Relaxed point defects in BaTe3 (P-421m)

Each is one defect in a periodic cell, named by the atoms that it adds and removes. Nearby atoms may have rearranged, and its site needn't be the most stable one. Unless it was free, the lattice is the bulk crystal's, which may come from another functional.

Te in place of one Ba atom (Ba11Te37, charge -2), loosely relaxed in r2SCAN+rVV10:
48
Lattice="7.9665 7.9665 0 -7.9665 7.9665 0 0 0 13.2461" pbc="T T T"
Ba -0.016 7.981 -0.001
Te -7.373 7.942 0.38
Te -0.052 4.017 0.468
Te -0.031 11.91 0.559
Te -5.729 9.522 1.862
Te -1.654 2.488 2.185
Te 1.573 5.548 2.224
Te -2.407 6.349 2.223
Te 5.516 6.4 2.247
Te 2.354 9.541 2.222
Te -1.708 10.329 2.187
Te 1.585 13.311 2.423
Te -4.115 7.926 3.785
Te 3.897 7.907 3.954
Ba -0.016 0.025 4.186
Ba -0.024 7.952 4.421
Ba 4.043 11.865 4.451
Ba -3.925 11.998 4.462
Te 0.002 3.93 4.874
Te 0.027 11.873 4.9
Te 1.567 13.584 6.534
Te -1.561 2.376 6.635
Te 1.588 5.576 6.592
Te -2.431 6.369 6.595
Te 5.625 6.418 6.649
Te -5.605 9.575 6.592
Te 2.364 9.568 6.648
Te -1.639 10.327 6.632
Te -4.045 7.961 8.307
Te 3.977 7.953 8.356
Ba -0.006 7.968 8.809
Ba -3.918 12.012 8.812
Ba 3.889 11.976 8.845
Ba -7.905 7.974 8.959
Te 0.003 3.974 9.309
Te 0.102 11.938 9.348
Te -2.345 6.33 10.942
Te -5.423 9.63 10.884
Te -1.554 2.425 11.043
Te 1.592 5.602 11.021
Te 2.351 9.578 11.047
Te -1.585 10.355 11.008
Te 5.59 6.453 11.072
Te 1.467 13.606 11.195
Te -3.832 8.012 12.547
Te 3.983 7.999 12.764
Ba 3.999 4.104 13.177
Ba 3.941 11.985 13.223

Te in place of one Ba atom (Ba11Te37, charge -4), loosely relaxed in r2SCAN+rVV10:
48
Lattice="7.9665 7.9665 0 -7.9665 7.9665 0 0 0 13.2461" pbc="T T T"
Ba -4.024 4.056 0.025
Te -0.007 15.777 0.06
Te 0.077 4.011 0.448
Te 0.06 11.818 0.437
Te 5.905 6.655 1.694
Te -1.555 2.497 2.161
Te 1.723 5.6 2.161
Te 2.499 9.444 2.201
Te -1.553 10.286 2.235
Te -2.366 6.379 2.299
Te -5.45 9.625 2.272
Te 1.618 13.293 2.393
Te 3.929 7.729 4.005
Te -3.958 7.974 4
Ba -0.004 15.908 4.158
Ba 4.005 4.025 4.379
Ba 0.106 7.973 4.427
Ba 3.995 11.809 4.444
Te -0.043 11.799 4.731
Te 0 3.94 4.928
Te -1.727 10.245 6.407
Te -1.605 2.338 6.608
Te 5.544 6.413 6.631
Te -5.634 9.507 6.648
Te 1.494 13.469 6.574
Te 1.594 5.567 6.654
Te -2.438 6.36 6.695
Te 2.326 9.635 6.697
Te -4.036 7.951 8.426
Te 3.882 8 8.382
Ba -0.05 8.1 8.796
Ba -3.889 11.859 8.767
Ba 3.863 11.982 8.841
Te 0.197 11.967 9.057
Ba -0.028 15.834 9.067
Te -0.058 4.039 9.281
Te 5.376 6.373 10.881
Te -1.645 2.493 10.972
Te 1.586 5.593 10.996
Te -5.506 9.591 11.044
Te 2.323 9.663 11.004
Te -1.436 10.465 10.966
Te -2.443 6.458 11.105
Te 1.172 13.797 11.596
Te 3.944 8.009 12.725
Te -3.923 8.096 12.851
Ba 0.037 8.005 13.234
Ba -3.778 11.932 13.199

Te in place of one Ba atom (Ba11Te37, charge +1, atomic moments summing to 0.6 μB), relaxed in r2SCAN+rVV10:
48
Lattice="7.9665 7.9665 0 -7.9665 7.9665 0 0 0 13.2461" pbc="T T T"
Ba -0.019 7.985 0.018
Ba -3.964 3.998 0.094
Ba -4.009 11.913 0.103
Te 0.059 3.972 0.502
Te -0.083 11.898 0.536
Te -5.576 9.481 2.142
Te -1.539 2.449 2.223
Te 5.531 6.447 2.168
Te 2.383 9.52 2.218
Te 1.561 5.6 2.263
Te -2.424 6.404 2.251
Te -1.616 10.337 2.282
Te 1.519 13.47 2.253
Te 3.964 7.916 3.968
Te -4.027 7.986 3.972
Ba 0.001 15.93 4.232
Ba 3.936 3.989 4.405
Ba 3.97 11.959 4.416
Ba 0 7.964 4.466
Te -0.015 3.975 4.782
Te 0.031 11.942 4.782
Te -1.565 2.426 6.561
Te 5.529 6.403 6.616
Te -5.544 9.536 6.6
Te 2.378 9.567 6.648
Te 1.552 13.506 6.611
Te 1.531 5.524 6.67
Te -2.406 6.38 6.678
Te -1.544 10.43 6.661
Te 3.987 8.003 8.343
Te -4.025 7.908 8.376
Ba -0.003 0.015 8.593
Ba 3.957 4.002 8.762
Ba 3.977 11.935 8.777
Ba 0.009 7.978 8.882
Te -0.132 11.949 9.217
Te 0.109 3.965 9.276
Te 1.67 5.575 11.048
Te -1.688 10.378 10.984
Te -1.493 2.478 11.105
Te -2.426 6.33 11.097
Te -5.484 9.451 11.122
Te 2.403 9.64 11.104
Te 5.47 6.482 11.217
Te 1.464 13.404 11.162
Te 0.016 15.87 11.968
Te -3.951 7.842 12.938
Te 3.904 8.073 12.984

Te in place of one Ba atom (Ba11Te37, charge +3, atomic moments summing to 0.6 μB), loosely relaxed in r2SCAN+rVV10:
48
Lattice="7.9665 7.9665 0 -7.9665 7.9665 0 0 0 13.2461" pbc="T T T"
Ba -3.67 3.855 0.043
Ba 3.915 4.082 0.028
Ba -0.027 8.009 -0.001
Te -0.266 11.644 0.403
Te 0.08 3.968 0.476
Te 1.378 13.473 1.843
Te -5.642 9.486 2.128
Te -1.371 2.365 2.233
Te 1.529 5.673 2.208
Te -2.48 6.384 2.213
Te 5.435 6.61 2.205
Te 2.324 9.626 2.235
Te -1.802 10.373 2.304
Te -4.094 7.943 3.9
Te 3.886 8.064 4.044
Ba -3.903 3.972 4.444
Ba 3.8 4.066 4.438
Ba -0.061 8.001 4.441
Ba 0.052 15.845 4.368
Te 0.021 4.017 4.805
Te -0.043 11.984 4.884
Te -1.477 2.411 6.559
Te 1.523 5.68 6.579
Te -2.422 6.423 6.625
Te 5.523 6.417 6.597
Te -5.604 9.56 6.607
Te -1.65 10.455 6.622
Te 1.597 13.474 6.637
Te 2.394 9.614 6.662
Te -4.056 7.932 8.318
Te 4 8.01 8.318
Ba 3.81 4.07 8.727
Ba -3.794 3.928 8.758
Ba -0.052 7.994 8.837
Ba 7.955 7.966 8.789
Te -0.205 11.893 9.123
Te 0.086 4.143 9.296
Te -1.836 10.4 10.874
Te -1.382 2.453 10.972
Te 1.69 5.751 11.042
Te -2.414 6.373 11.085
Te -5.615 9.512 11.05
Te 2.44 9.668 11.073
Te 1.594 12.839 11.181
Te 6.052 6.668 11.653
Te -7.217 7.394 12.789
Te -3.98 7.934 12.783
Te 4.078 8.138 13.112

Te in place of one Ba atom (Ba11Te37, charge -1, atomic moments summing to 0.6 μB), loosely relaxed in r2SCAN+rVV10:
48
Lattice="7.9665 7.9665 0 -7.9665 7.9665 0 0 0 13.2461" pbc="T T T"
Te -0.091 11.88 0.446
Te -0.01 3.938 0.491
Te -7.182 7.777 0.451
Te -5.691 9.502 2.076
Te -1.646 2.452 2.201
Te 1.568 5.547 2.223
Te -2.398 6.373 2.23
Te 5.498 6.423 2.209
Te 2.354 9.602 2.208
Te -1.695 10.35 2.17
Te 1.534 13.385 2.292
Te -4.069 7.911 3.867
Te 3.909 7.952 3.927
Ba 7.869 7.987 4.288
Ba -3.943 3.954 4.43
Ba 0.011 7.988 4.414
Ba 4.05 4.092 4.467
Te -0.013 3.958 4.884
Te -0.002 11.929 4.911
Te 1.565 13.596 6.543
Te -1.592 2.395 6.612
Te 1.581 5.59 6.592
Te -2.429 6.402 6.574
Te -5.623 9.594 6.58
Te 2.373 9.59 6.622
Te -1.632 10.343 6.634
Te 5.58 6.428 6.674
Te -4.045 7.989 8.279
Te 3.946 7.974 8.378
Ba 3.981 4.019 8.816
Ba 0.041 7.986 8.795
Ba 3.912 11.959 8.818
Ba -7.927 7.971 8.948
Te -0.026 3.968 9.338
Te 0.036 11.948 9.336
Te -2.307 6.316 10.898
Te -5.471 9.594 10.947
Te 1.595 5.578 11.02
Te 5.547 6.43 11.037
Te 2.362 9.582 11.038
Te -1.607 10.346 11.036
Te -1.547 2.374 11.06
Te 1.518 13.558 11.134
Te -3.786 7.99 12.517
Te 3.989 7.99 12.753
Ba -3.959 3.996 13.199
Ba 3.953 4.073 13.203
Ba 0.019 7.963 13.24

Te in place of one Ba atom (Ba11Te37, charge -3, atomic moments summing to 0.6 μB), loosely relaxed in r2SCAN+rVV10:
48
Lattice="7.9665 7.9665 0 -7.9665 7.9665 0 0 0 13.2461" pbc="T T T"
Ba -3.934 4.006 0.034
Te 0.091 4.002 0.464
Te 0.064 11.786 0.464
Te 5.908 6.678 1.679
Te -1.523 2.491 2.185
Te 1.718 5.61 2.165
Te 2.518 9.459 2.195
Te -5.517 9.55 2.217
Te -2.367 6.398 2.296
Te -1.552 10.32 2.255
Te 1.635 13.307 2.375
Te 3.97 7.737 3.983
Te -4.007 7.959 3.99
Ba 7.919 7.918 4.239
Ba 3.948 4.006 4.41
Ba 0.134 7.998 4.422
Ba 4.01 11.825 4.431
Te -0.026 11.897 4.742
Te -0.001 3.962 4.908
Te -1.667 10.336 6.502
Te -1.589 2.356 6.604
Te 1.588 5.58 6.639
Te 5.516 6.404 6.644
Te 1.498 13.517 6.595
Te -2.441 6.383 6.667
Te -5.65 9.495 6.65
Te 2.341 9.65 6.685
Te -4.043 7.935 8.43
Te 3.885 8.01 8.37
Ba -0.016 8.031 8.83
Ba -4.001 11.871 8.788
Ba 3.904 11.997 8.835
Ba 7.916 7.94 9.061
Te 0.054 11.998 9.154
Te -0.047 4.041 9.286
Te 5.337 6.366 10.848
Te -1.632 2.494 10.976
Te 1.585 5.596 11.004
Te -5.493 9.585 11.046
Te 2.339 9.664 10.988
Te -1.517 10.435 10.992
Te -2.418 6.446 11.099
Te 1.323 13.697 11.496
Te 3.968 8.017 12.706
Te -3.915 8.06 12.858
Te 0.001 15.626 13.132
Ba 0.09 7.991 13.245
Ba -3.871 11.977 13.221
